Relaxed point defects in MgTeGa3As3 (R3m)

Each is one defect in a periodic cell, named by the atoms that it adds and removes. Nearby atoms may have rearranged, and its site needn't be the most stable one. Unless it was free, the lattice is the bulk crystal's, which may come from another functional.

One Te vacancy (As24Ga24Mg8Te7), relaxed in r2SCAN+rVV10:
63
Lattice="8.3242 4.806 6.6595 -8.3242 4.806 6.6595 0 -9.612 6.6595" pbc="T T T"
Mg -0.177 -0.101 0.641
Ga -1.734 -1.002 3.024
As -1.976 -1.142 5.606
As 1.998 -1.159 5.805
As -0.004 2.308 5.806
Te -0.009 -4.807 5.925
Te -4.167 2.394 5.925
Te 4.197 2.423 5.939
Ga -0.061 -2.222 6.693
Ga -1.954 1.056 6.694
Ga 1.995 1.151 6.706
As -2.105 -5.964 9.171
As 2.038 -5.976 9.179
As -0.025 -2.435 9.162
As -6.216 1.158 9.171
As -2.121 1.194 9.163
As 2.127 1.228 9.17
As 6.229 1.313 9.181
As 4.253 4.738 9.181
As -4.155 4.752 9.179
Te -4.234 -2.446 9.258
Te 4.179 -2.399 9.285
Te 0.013 4.817 9.286
Mg 0.013 0.007 9.878
Ga 4.205 0.219 10.048
Ga 2.294 3.532 10.048
Ga -0.042 -6.855 10.081
Ga -1.973 -3.65 10.066
Ga 1.925 -3.646 10.065
Ga -4.147 0.114 10.066
Ga -5.956 3.39 10.079
Ga -2.195 3.489 10.066
As -2.158 -3.595 12.529
As 2.089 -3.572 12.525
As -4.192 -0.073 12.529
As 4.158 -0.022 12.518
As -2.047 3.595 12.525
As 2.061 3.611 12.519
As 6.271 -3.633 12.609
Te -0.019 -0.011 12.586
As -0.01 7.248 12.61
As -6.394 -3.693 12.694
Mg -0.026 -4.826 13.219
Mg -4.192 2.389 13.218
Mg 4.256 2.456 13.158
Ga -4.224 -4.651 13.377
Ga 4.148 -4.597 13.417
Ga -6.139 -1.335 13.377
Ga -2.238 -1.293 13.413
Ga 2.21 -1.265 13.401
Ga 6.089 -1.296 13.359
Ga 0.011 2.546 13.402
Ga -1.906 5.89 13.417
Ga 1.923 5.921 13.359
As -2.068 -1.195 15.875
As 2.02 -1.188 15.874
As -0.017 2.343 15.874
Mg 4.128 -2.449 16.538
Mg -0.056 4.799 16.537
Mg -4.191 -2.42 16.571
Ga -0.021 -2.212 16.787
Ga -1.925 1.088 16.786
Ga 1.847 1.065 16.839
